Relaxed surfaces of YSb2Li5BaBi2Cd (P3m1)

Miller indices refer to the conventional cell with roughly a = 4.7 Å, c = 15.7 Å. A slab's termination, or an adsorbate's site, needn't be the most stable one. Unless it was free, the lattice is the bulk crystal's, which may come from another functional.

A (0001) slab (1 Ba, 2 Bi, 1 Cd, 5 Li, 2 Sb and 1 Y atoms), relaxed in r2SCAN with the first 4 atoms held:
12
Lattice="4.7279 0 0 -2.364 4.0945 0 0 0 30.0618" pbc="T T F"
Bi 0 2.73 13.903
Cd 2.364 1.365 14.903
Li 0 0 16.001
Li 0 2.73 17.069
Li 0 0 8.177
Li 0 2.73 8.996
Sb 2.364 1.365 9.211
Ba 0 0 11.645
Bi 2.364 1.365 17.814
Y 0 0 19.712
Sb 0 2.73 21.184
Li 2.364 1.365 21.994

A (11-20) slab (5 Ba, 10 Bi, 5 Cd, 25 Li, 10 Sb and 5 Y atoms), relaxed in r2SCAN with the first 12 atoms held:
60
Lattice="8.189 0 0 0 15.6161 0 0 0 25.2558" pbc="T T F"
Sb 2.73 1.576 12.628
Li 5.459 2.443 12.628
Li 0 3.797 12.628
Li 2.73 4.548 12.628
Sb 5.459 5.231 12.628
Ba 0 7.398 12.628
Bi 2.73 9.8 12.628
Cd 5.459 10.8 12.628
Li 0 11.898 12.628
Li 2.73 12.966 12.628
Bi 5.459 13.778 12.628
Y 0 15.613 12.628
Bi 2.447 10.078 7.466
Li 2.967 13.094 7.633
Bi 5.714 13.822 7.726
Li 5.136 2.389 7.851
Li 2.957 4.273 7.919
Sb 5.597 5.088 7.895
Ba 8.099 7.344 7.854
Sb 2.49 1.464 7.975
Cd 5.104 11.004 7.982
Li 8.147 11.856 8.04
Li 8.041 3.529 8.308
Y 0.024 15.523 8.487
Ba 4.068 7.419 10.007
Bi 6.754 9.783 10.137
Cd 1.415 10.48 10.131
Sb 1.391 5.253 10.164
Y 4.007 15.592 10.231
Sb 6.744 1.66 10.348
Li 4.24 3.829 10.341
Li 6.831 4.712 10.329
Li 6.752 12.903 10.256
Bi 1.402 13.586 10.333
Li 1.415 2.454 10.353
Li 3.936 11.98 10.386
Sb 6.744 1.66 14.908
Li 1.415 2.454 14.903
Li 4.24 3.829 14.915
Li 6.831 4.712 14.926
Li 3.936 11.98 14.87
Bi 1.402 13.586 14.923
Li 6.752 12.903 15
Y 4.007 15.592 15.024
Sb 1.391 5.253 15.092
Bi 6.754 9.783 15.119
Cd 1.415 10.48 15.125
Ba 4.068 7.419 15.248
Y 0.024 15.523 16.768
Li 8.041 3.529 16.948
Li 8.147 11.856 17.216
Sb 2.49 1.464 17.281
Li 2.957 4.273 17.337
Cd 5.104 11.004 17.274
Li 5.136 2.389 17.405
Sb 5.597 5.088 17.36
Ba 8.099 7.344 17.402
Bi 5.714 13.822 17.53
Li 2.967 13.094 17.623
Bi 2.447 10.078 17.789

A (0001) slab (2 Ba, 4 Bi, 2 Cd, 10 Li, 4 Sb and 2 Y atoms), relaxed in r2SCAN with the first 12 atoms held:
24
Lattice="4.7279 0 0 0 8.189 0 0 0 31.4161" pbc="T T F"
Sb 0 2.73 13.195
Sb 2.364 6.824 13.195
Li 2.364 1.365 14.061
Li 0 5.459 14.061
Li 0 0 15.415
Li 2.364 4.094 15.415
Li 0 2.73 16.166
Li 2.364 6.824 16.166
Sb 2.364 1.365 16.85
Sb 0 5.459 16.85
Ba 0 0 19.017
Ba 2.364 4.094 19.017
Li 0 8.086 8.393
Li 0 2.852 9.024
Bi 2.364 1.334 9.59
Li 2.364 6.768 9.563
Bi 0 5.494 9.772
Y 2.364 4.068 11.52
Y 0 0.016 11.637
Bi 2.364 6.873 21.573
Bi 0 2.634 21.88
Cd 0 5.465 22.013
Cd 2.364 1.238 22.754
Li 2.364 4.127 22.979

A (01-12) slab (6 Ba, 12 Bi, 6 Cd, 30 Li, 12 Sb and 6 Y atoms), relaxed in r2SCAN with the first 28 atoms held:
72
Lattice="9.4558 0 0 0 17.6329 0 0 0 26.6785" pbc="T T F"
Li 0 14.34 11.39
Li 4.728 14.34 11.39
Li 2.364 5.264 11.526
Li 7.092 5.264 11.526
Li 2.364 15.92 12.103
Li 7.092 15.92 12.103
Li 0 6.563 12.386
Li 4.728 6.563 12.386
Bi 0 17.272 12.935
Bi 4.728 17.272 12.935
Y 2.364 1.899 13.291
Y 7.092 1.899 13.291
Sb 2.364 7.802 13.278
Sb 7.092 7.802 13.278
Ba 0 10.355 13.48
Ba 4.728 10.355 13.48
Bi 2.364 13.116 13.573
Bi 7.092 13.116 13.573
Sb 0 3.931 13.766
Sb 4.728 3.931 13.766
Cd 0 14.636 14.317
Cd 4.728 14.636 14.317
Li 2.364 5.333 14.573
Li 7.092 5.333 14.573
Li 2.364 16.242 15.016
Li 7.092 16.242 15.016
Li 0 7.166 15.152
Li 4.728 7.166 15.152
Li 0.001 13.824 8.577
Li 4.727 13.807 8.577
Li 0 3.211 8.679
Li 2.519 4.701 8.882
Li 6.937 4.702 8.883
Bi 2.378 15.488 9.307
Bi 7.078 15.485 9.308
Sb 0 5.826 9.576
Sb 4.727 6.004 9.706
Ba 2.357 8.48 9.807
Ba 7.098 8.48 9.815
Bi 0.002 11.208 9.792
Bi 4.726 11.192 9.792
Y 0 17.547 9.929
Y 4.728 17.608 9.901
Sb 2.302 2.059 10.178
Sb 7.154 2.061 10.181
Cd 2.369 12.655 10.479
Cd 7.087 12.651 10.479
Li 4.726 3.481 10.774
Li 0.003 3.474 11.141
Li 4.738 0.664 15.498
Li 9.445 0.455 15.575
Li 2.359 8.548 15.843
Li 7.096 8.464 16.229
Y 0.028 3.915 16.766
Y 4.699 3.928 16.775
Bi 2.357 1.582 16.861
Bi 7.099 1.618 16.87
Sb 0.076 9.729 16.999
Sb 4.652 9.723 16.989
Ba 2.365 12.263 17.058
Ba 7.092 12.123 17.166
Sb 7.095 5.692 17.333
Sb 2.361 5.835 17.402
Bi 4.748 14.971 17.426
Bi 9.437 14.983 17.423
Cd 2.367 16.46 17.817
Cd 7.09 16.513 17.802
Li 4.884 7.194 18.049
Li 9.304 7.193 18.05
Li 4.726 0.416 18.228
Li 0.002 0.438 18.286
Li 2.365 8.736 18.314

A (01-13) slab (4 Ba, 8 Bi, 4 Cd, 20 Li, 8 Sb and 4 Y atoms), relaxed in r2SCAN with the first 18 atoms held:
48
Lattice="4.7279 0 0 -2.364 19.8682 0 0 0 28.0929" pbc="T T F"
Sb 0 5.799 11.797
Li 0 14.414 11.967
Li 2.364 16.098 12.379
Bi 0 17.579 12.95
Y -2.364 19.866 12.888
Sb 2.364 2.083 12.984
Li 0 3.608 13.521
Li 2.364 5.516 13.757
Bi 2.364 13.609 14.336
Li 0 6.95 14.365
Ba 0 10.878 14.748
Cd 0 15.239 14.791
Sb 2.364 8.331 15.015
Li 2.364 16.946 15.185
Li 0 18.629 15.597
Y 2.364 2.529 16.106
Bi 0 0.243 16.168
Sb 0 4.614 16.202
Bi 2.364 8.538 7.471
Li 0 1.808 8.022
Ba 0 5.675 8.189
Sb 2.364 3.261 8.567
Cd 0 9.478 8.611
Li 2.364 11.109 8.964
Li 0 13.621 9.226
Bi 2.364 15.174 9.596
Sb 2.364 19.397 9.846
Y 0 17.436 9.923
Li 2.364 1.074 10.192
Li 0 2.985 10.49
Bi 0 11.159 11.044
Li 2.364 4.43 11.094
Cd 2.364 12.851 11.417
Ba 2.364 8.255 11.477
Li 2.364 6.09 16.736
Li 0 7.831 16.959
Li 2.364 9.346 17.518
Bi 0 16.145 17.73
Cd 2.364 17.776 17.904
Ba 2.364 13.359 17.975
Li 0 19.806 18.242
Sb 0 10.83 18.45
Li 0 1.498 18.817
Y 0 4.844 19.173
Bi 2.364 2.626 19.377
Sb 2.364 6.981 19.413
Li 0 8.299 19.756
Li 2.364 10.006 19.91
